Relaxed structures from a DFT study of Co(EtCp)2 adsorbed on Co(0001)

They can include metastable forms and reference structures, such as a clean host or a free molecule. Learned potentials proposed many of the starting structures, and made any amorphous part.

A slab (C14Co101H18, net moment 164.6 μB), relaxed in rev-vdW-DF2 with the first 50 atoms held:
133
Lattice="12.3913 0 0 -6.1956 10.7311 0 0 0 25" pbc="T T F"
Co 0 1.431 6
Co 2.478 1.431 6
Co 4.956 1.431 6
Co 7.435 1.431 6
Co 9.913 1.431 6
Co -1.239 3.577 6
Co 1.239 3.577 6
Co 3.717 3.577 6
Co 6.196 3.577 6
Co 8.674 3.577 6
Co -2.478 5.723 6
Co 0 5.723 6
Co 2.478 5.723 6
Co 4.957 5.723 6
Co 7.435 5.723 6
Co -3.717 7.87 6
Co -1.239 7.87 6
Co 1.239 7.87 6
Co 3.717 7.87 6
Co 6.196 7.87 6
Co -4.957 10.016 6
Co -2.478 10.016 6
Co 0 10.016 6
Co 2.478 10.016 6
Co 4.957 10.016 6
Co 1.239 0.715 8.001
Co 3.717 0.715 8.001
Co 6.196 0.715 8.001
Co 8.674 0.715 8.001
Co 11.152 0.715 8.001
Co 0 2.862 8.001
Co 2.478 2.862 8.001
Co 4.957 2.862 8.001
Co 7.435 2.862 8.001
Co 9.913 2.862 8.001
Co -1.239 5.008 8.001
Co 1.239 5.008 8.001
Co 3.717 5.008 8.001
Co 6.196 5.008 8.001
Co 8.674 5.008 8.001
Co -2.478 7.154 8.001
Co 0 7.154 8.001
Co 2.478 7.154 8.001
Co 4.957 7.154 8.001
Co 7.435 7.154 8.001
Co -3.717 9.3 8.001
Co -1.239 9.3 8.001
Co 1.239 9.3 8.001
Co 3.717 9.3 8.001
Co 6.196 9.3 8.001
Co -0.005 1.432 10.034
Co 7.439 1.432 10.033
Co 9.913 1.433 10.044
Co -1.241 3.581 10.043
Co 8.673 3.58 10.043
Co -0.003 5.723 10.045
Co 2.476 5.726 10.038
Co 4.955 5.726 10.036
Co 7.436 5.724 10.043
Co -3.717 7.87 10.048
Co -1.243 7.87 10.046
Co 1.237 7.868 10.042
Co 3.716 7.872 10.046
Co 6.196 7.87 10.043
Co -4.958 10.011 10.038
Co 0 10.01 10.033
Co 2.479 10.016 10.046
Co 4.955 10.015 10.047
Co 2.479 1.437 10.062
Co 4.952 1.437 10.062
Co 1.251 3.572 10.054
Co 3.719 3.571 10.07
Co 6.181 3.571 10.055
Co -2.479 5.725 10.051
Co -2.481 10.025 10.051
Co 6.232 0.69 11.947
Co 1.201 0.693 11.956
Co 3.712 0.707 12.024
Co 8.68 0.717 11.987
Co 11.144 0.717 11.988
Co -0.016 2.862 11.969
Co 2.47 2.875 12.048
Co 7.448 2.863 11.97
Co 9.911 2.865 11.99
Co -1.242 5.01 11.993
Co 1.229 5.021 11.976
Co 3.713 5.048 11.963
Co 6.201 5.021 11.967
Co 8.672 5.011 11.992
Co -2.481 7.157 11.994
Co -0.003 7.155 11.988
Co 2.473 7.163 11.986
Co 4.959 7.164 11.984
Co 7.434 7.156 11.991
Co -3.726 9.294 11.987
Co -1.236 9.294 11.979
Co 1.242 9.294 11.983
Co 3.716 9.302 11.996
Co 6.191 9.294 11.99
Co 4.968 2.865 12.065
C 3.749 2.01 13.757
H 3.691 0.878 13.861
C 4.958 2.688 14.315
C 2.618 2.804 14.325
H 5.947 2.236 14.382
H 1.579 2.479 14.37
H 5.627 5.715 14.63
C 3.144 3.989 14.949
C 4.577 3.923 14.962
H 7.413 4.017 15.009
H -0.385 10.354 14.977
H -0.716 8.627 15.147
H -2.873 9.83 15.269
H 2.546 4.805 15.35
C 5.509 4.982 15.457
C -0.758 9.589 15.678
C 6.89 4.473 15.865
Co 3.752 2.372 15.971
C -2.184 9.886 16.133
H 7.516 5.305 16.216
H 5.025 5.533 16.28
H -0.061 9.537 16.529
H 6.825 3.725 16.671
C 3.836 0.472 16.829
H 1.608 0.744 16.805
H -2.524 9.09 16.821
C 2.586 1.115 17.109
H 5.935 1.155 17.263
C 4.865 1.331 17.348
C 2.837 2.338 17.809
C 4.253 2.471 17.958
H 2.087 3.053 18.138
H 4.774 3.304 18.424

A slab (C14Co101H18, net moment 164.5 μB), relaxed in rev-vdW-DF2 with the first 50 atoms held:
133
Lattice="12.3913 0 0 -6.1956 10.7311 0 0 0 25" pbc="T T F"
Co 0 1.431 6
Co 2.478 1.431 6
Co 4.956 1.431 6
Co 7.435 1.431 6
Co 9.913 1.431 6
Co -1.239 3.577 6
Co 1.239 3.577 6
Co 3.717 3.577 6
Co 6.196 3.577 6
Co 8.674 3.577 6
Co -2.478 5.723 6
Co 0 5.723 6
Co 2.478 5.723 6
Co 4.957 5.723 6
Co 7.435 5.723 6
Co -3.717 7.87 6
Co -1.239 7.87 6
Co 1.239 7.87 6
Co 3.717 7.87 6
Co 6.196 7.87 6
Co -4.957 10.016 6
Co -2.478 10.016 6
Co 0 10.016 6
Co 2.478 10.016 6
Co 4.957 10.016 6
Co 1.239 0.715 8.001
Co 3.717 0.715 8.001
Co 6.196 0.715 8.001
Co 8.674 0.715 8.001
Co 11.152 0.715 8.001
Co 0 2.862 8.001
Co 2.478 2.862 8.001
Co 4.957 2.862 8.001
Co 7.435 2.862 8.001
Co 9.913 2.862 8.001
Co -1.239 5.008 8.001
Co 1.239 5.008 8.001
Co 3.717 5.008 8.001
Co 6.196 5.008 8.001
Co 8.674 5.008 8.001
Co -2.478 7.154 8.001
Co 0 7.154 8.001
Co 2.478 7.154 8.001
Co 4.957 7.154 8.001
Co 7.435 7.154 8.001
Co -3.717 9.3 8.001
Co -1.239 9.3 8.001
Co 1.239 9.3 8.001
Co 3.717 9.3 8.001
Co 6.196 9.3 8.001
Co 0 1.431 10.046
Co 2.477 1.431 10.047
Co 4.956 1.43 10.041
Co 7.433 1.431 10.039
Co 9.911 1.43 10.043
Co -1.236 3.574 10.039
Co 1.238 3.578 10.047
Co 3.712 3.575 10.038
Co 0 5.726 10.042
Co 2.476 5.726 10.042
Co -3.726 7.87 10.046
Co -1.237 7.873 10.037
Co 1.238 7.872 10.048
Co 3.712 7.872 10.035
Co 6.204 7.869 10.045
Co -4.957 10.02 10.044
Co -2.479 10.016 10.046
Co 0 10.016 10.048
Co 2.475 10.017 10.047
Co 4.955 10.016 10.043
Co 6.193 3.592 10.058
Co 8.674 3.59 10.055
Co -2.49 5.717 10.051
Co 4.966 5.716 10.053
Co 7.433 5.721 10.07
Co 4.92 7.177 11.949
Co 1.238 0.717 11.992
Co 3.715 0.716 11.992
Co 6.189 0.711 11.986
Co 8.674 0.712 11.988
Co 11.15 0.716 11.989
Co 7.434 2.83 11.966
Co 0 2.861 11.99
Co 2.475 2.861 11.99
Co 4.944 2.852 11.967
Co 9.922 2.853 11.972
Co -1.226 5.008 11.966
Co 1.237 5.01 11.991
Co 3.701 5.006 11.969
Co -2.446 7.176 11.954
Co 0.003 7.155 11.99
Co 2.471 7.155 11.989
Co 7.437 7.171 12.021
Co -3.715 9.312 11.983
Co -1.238 9.308 11.992
Co 1.237 9.302 11.994
Co 3.71 9.308 11.986
Co 6.19 9.312 11.977
Co 6.181 5.003 12.068
Co 8.68 4.997 12.052
C 7.422 5.88 13.769
H 7.476 7.012 13.858
C 8.563 5.087 14.315
C 6.22 5.195 14.324
H -2.792 5.421 14.359
H 5.229 5.641 14.392
H 5.577 2.16 14.654
H 3.776 3.842 15.012
C 8.044 3.905 14.95
C 6.612 3.964 14.971
H 5.464 8.337 14.961
H 5.852 10.053 15.125
H 8.65 3.092 15.349
H -4.423 8.779 15.259
C 5.688 2.901 15.474
C 5.861 9.092 15.66
C 4.303 3.404 15.876
Co 7.436 5.524 15.97
C 7.275 8.749 16.12
H 3.684 2.573 16.24
H 6.175 2.362 16.304
H 5.163 9.169 16.508
H 4.362 4.166 16.669
H -2.769 7.09 16.823
C 7.403 7.429 16.822
H -4.752 9.535 16.808
C -3.76 6.749 17.117
H 5.28 6.816 17.24
C 6.343 6.607 17.335
C 8.335 5.537 17.817
C 6.913 5.448 17.952
H 9.059 4.801 18.157
H 6.363 4.633 18.415

A slab (C14Co101H18, net moment 164.6 μB), relaxed in rev-vdW-DF2 with the first 50 atoms held:
133
Lattice="12.3913 0 0 -6.1956 10.7311 0 0 0 25" pbc="T T F"
Co 0 1.431 6
Co 2.478 1.431 6
Co 4.956 1.431 6
Co 7.435 1.431 6
Co 9.913 1.431 6
Co -1.239 3.577 6
Co 1.239 3.577 6
Co 3.717 3.577 6
Co 6.196 3.577 6
Co 8.674 3.577 6
Co -2.478 5.723 6
Co 0 5.723 6
Co 2.478 5.723 6
Co 4.957 5.723 6
Co 7.435 5.723 6
Co -3.717 7.87 6
Co -1.239 7.87 6
Co 1.239 7.87 6
Co 3.717 7.87 6
Co 6.196 7.87 6
Co -4.957 10.016 6
Co -2.478 10.016 6
Co 0 10.016 6
Co 2.478 10.016 6
Co 4.957 10.016 6
Co 1.239 0.715 8.001
Co 3.717 0.715 8.001
Co 6.196 0.715 8.001
Co 8.674 0.715 8.001
Co 11.152 0.715 8.001
Co 0 2.862 8.001
Co 2.478 2.862 8.001
Co 4.957 2.862 8.001
Co 7.435 2.862 8.001
Co 9.913 2.862 8.001
Co -1.239 5.008 8.001
Co 1.239 5.008 8.001
Co 3.717 5.008 8.001
Co 6.196 5.008 8.001
Co 8.674 5.008 8.001
Co -2.478 7.154 8.001
Co 0 7.154 8.001
Co 2.478 7.154 8.001
Co 4.957 7.154 8.001
Co 7.435 7.154 8.001
Co -3.717 9.3 8.001
Co -1.239 9.3 8.001
Co 1.239 9.3 8.001
Co 3.717 9.3 8.001
Co 6.196 9.3 8.001
Co -0.001 1.433 10.038
Co 2.478 1.433 10.038
Co 4.957 1.43 10.045
Co 9.91 1.431 10.043
Co -1.242 3.577 10.043
Co 1.239 3.579 10.046
Co 3.717 3.576 10.043
Co 6.197 3.577 10.047
Co 8.671 3.578 10.047
Co -2.479 5.718 10.036
Co 0 5.723 10.047
Co 2.476 5.723 10.047
Co 4.955 5.718 10.034
Co -1.235 7.87 10.033
Co 1.238 7.871 10.044
Co 3.711 7.87 10.034
Co -0.001 10.019 10.043
Co 2.477 10.019 10.043
Co 7.433 1.432 10.051
Co 7.434 5.732 10.051
Co -3.72 7.875 10.06
Co 6.197 7.875 10.061
Co -4.96 10.009 10.069
Co -2.493 10.011 10.053
Co 4.968 10.01 10.056
Co 3.725 0.728 11.974
Co 6.194 0.718 11.993
Co 8.671 0.718 11.991
Co 11.142 0.728 11.97
Co 1.24 0.756 11.965
Co -0.005 2.873 11.983
Co 2.481 2.871 11.988
Co 4.955 2.863 11.99
Co 7.433 2.864 11.993
Co 9.909 2.864 11.99
Co -1.238 5.001 11.989
Co 1.237 5.009 11.997
Co 3.711 5.001 11.987
Co 6.188 5.002 11.981
Co 8.678 5.002 11.985
Co -2.443 7.13 11.952
Co 4.918 7.128 11.951
Co 7.436 7.145 12.021
Co 0.006 7.155 11.988
Co 2.47 7.155 11.988
Co -3.713 9.312 12.049
Co -1.226 9.301 11.966
Co 1.237 9.303 11.99
Co 3.7 9.3 11.971
Co 6.18 9.301 12.058
C 7.434 8.463 13.758
H 7.492 7.336 13.876
H -2.779 8.94 14.347
C 6.237 9.155 14.32
C -3.814 9.273 14.283
H 5.244 8.715 14.407
H 11.337 1.118 14.5
C -5.764 10.412 14.918
C -4.332 10.478 14.88
H 5.593 6.016 14.985
H 2.474 0.569 15.249
H 6.02 4.314 15.193
H 8.102 5.642 15.34
C 11.868 0.728 15.396
H 0.825 2.432 15.469
C 5.995 5.286 15.706
H 11.085 0.251 16.011
Co -4.926 8.89 15.96
C 0.129 1.894 16.131
C 7.391 5.673 16.187
H -0.633 2.614 16.459
H 5.283 5.208 16.543
H 7.76 4.911 16.899
C 7.475 7.012 16.86
H -2.707 7.415 16.869
H 0.687 1.556 17.018
C -3.71 7.735 17.148
H 5.332 7.579 17.245
C 6.389 7.819 17.342
C -4.044 8.954 17.817
C 6.922 9.008 17.934
H -3.343 9.718 18.143
H 6.344 9.82 18.369

A slab (C14Co101H18, net moment 164.9 μB), relaxed in rev-vdW-DF2 with the first 50 atoms held:
133
Lattice="12.3913 0 0 -6.1956 10.7311 0 0 0 25" pbc="T T F"
Co 0 1.431 6
Co 2.478 1.431 6
Co 4.956 1.431 6
Co 7.435 1.431 6
Co 9.913 1.431 6
Co -1.239 3.577 6
Co 1.239 3.577 6
Co 3.717 3.577 6
Co 6.196 3.577 6
Co 8.674 3.577 6
Co -2.478 5.723 6
Co 0 5.723 6
Co 2.478 5.723 6
Co 4.957 5.723 6
Co 7.435 5.723 6
Co -3.717 7.87 6
Co -1.239 7.87 6
Co 1.239 7.87 6
Co 3.717 7.87 6
Co 6.196 7.87 6
Co -4.957 10.016 6
Co -2.478 10.016 6
Co 0 10.016 6
Co 2.478 10.016 6
Co 4.957 10.016 6
Co 1.239 0.715 8.001
Co 3.717 0.715 8.001
Co 6.196 0.715 8.001
Co 8.674 0.715 8.001
Co 11.152 0.715 8.001
Co 0 2.862 8.001
Co 2.478 2.862 8.001
Co 4.957 2.862 8.001
Co 7.435 2.862 8.001
Co 9.913 2.862 8.001
Co -1.239 5.008 8.001
Co 1.239 5.008 8.001
Co 3.717 5.008 8.001
Co 6.196 5.008 8.001
Co 8.674 5.008 8.001
Co -2.478 7.154 8.001
Co 0 7.154 8.001
Co 2.478 7.154 8.001
Co 4.957 7.154 8.001
Co 7.435 7.154 8.001
Co -3.717 9.3 8.001
Co -1.239 9.3 8.001
Co 1.239 9.3 8.001
Co 3.717 9.3 8.001
Co 6.196 9.3 8.001
Co -0.001 1.43 10.048
Co 2.476 1.43 10.048
Co 4.955 1.432 10.049
Co 7.434 1.433 10.049
Co 9.912 1.431 10.048
Co -1.241 3.576 10.043
Co 1.238 3.579 10.049
Co 3.717 3.575 10.042
Co 6.196 3.578 10.048
Co 8.672 3.578 10.048
Co -2.482 5.726 10.044
Co -0.001 5.724 10.047
Co 2.474 5.728 10.048
Co 4.959 5.724 10.039
Co 7.434 5.725 10.048
Co -3.72 7.872 10.049
Co -1.241 7.871 10.048
Co 1.24 7.869 10.049
Co 6.196 7.873 10.045
Co -2.481 10.017 10.049
Co -0.003 10.019 10.044
Co 2.478 10.02 10.042
Co 4.957 10.017 10.046
Co 3.711 7.869 10.05
Co -4.957 10.017 10.051
Co 1.236 0.717 11.995
Co 3.715 0.717 11.993
Co 6.192 0.718 11.992
Co 8.673 0.718 11.992
Co 11.15 0.718 11.994
Co -0.005 2.858 11.986
Co 2.478 2.857 11.986
Co 4.954 2.863 11.992
Co 7.433 2.864 11.995
Co 9.91 2.862 11.991
Co -1.249 5.006 11.975
Co 1.235 4.997 11.994
Co 3.726 5.004 11.965
Co 6.195 5.011 11.991
Co 8.67 5.01 11.992
Co -2.485 7.157 11.989
Co -0.015 7.162 11.985
Co 2.473 7.157 12.01
Co 4.964 7.16 11.976
Co 7.433 7.156 11.994
Co -3.721 9.302 11.995
Co -1.244 9.306 11.989
Co 1.236 9.312 11.973
Co 3.721 9.308 11.98
Co 6.194 9.303 11.995
H 3.589 6.154 14.436
H -1.566 5.028 14.537
C 2.514 6.257 14.578
H 2.198 8.495 14.6
C 1.781 7.493 14.68
H 1.873 4.132 14.925
C 1.604 5.185 14.877
H -0.266 2.967 15.044
C 0.433 7.167 15.048
C 0.312 5.741 15.165
H -0.366 7.887 15.218
H 4.628 8.067 15.445
C -0.947 4.992 15.462
C -0.742 3.534 15.86
H -1.71 3.053 16.062
H 6.279 7.938 16.06
H -1.528 5.54 16.222
C 5.224 7.981 16.365
Co 1.741 6.479 16.464
H 5.078 5.828 16.599
H -0.113 3.44 16.76
H 5.083 8.905 16.946
C 4.851 6.74 17.177
C 3.423 6.678 17.637
H 2.746 8.823 17.64
C 2.524 7.779 17.843
H 3.087 4.47 17.89
C 2.698 5.483 17.974
H 5.494 6.688 18.076
C 1.267 7.266 18.299
C 1.376 5.844 18.384
H 0.378 7.855 18.509
H 0.584 5.157 18.671
